Relaxed structures: P63/mmc Pr(0001) on Fm-3m La(111)

1 cell of Pr(0001) on 1 of La(111), with [2-1-10] along [10-1]; the film is strained by −0.3% and −0.3% in the plane and +0.4% along its normal. The learned potential PET-MAD placed the film on the substrate, for up to three pairs of terminations. DFT then relaxed up to 6 Å on each side of the interface, with the rest of the substrate held and the rest of the film rigid, and the same atoms of each slab alone.

The interface (La4Pr4), relaxed in r2SCAN+rVV10:
8
Lattice="3.7156 0 0 -1.8578 3.2178 0 0 0 33.6" pbc="T T F"
La 1.861 3.208 6.701
La 1.864 1.062 9.496
La 0.004 2.146 12.555
La 0.029 0.042 15.566
Pr 1.833 1.087 18.598
Pr 0.001 2.169 21.557
Pr 1.915 1.155 24.617
Pr 0.052 0.085 27.403

The strained slab of P63/mmc Pr(0001) alone (Pr4), relaxed in r2SCAN+rVV10:
4
Lattice="3.7156 0 0 -1.8578 3.2178 0 0 0 22.4" pbc="T T F"
Pr 0.338 0.75 6.778
Pr 2.157 1.846 9.637
Pr 0.325 0.763 12.747
Pr 0.32 2.912 15.533
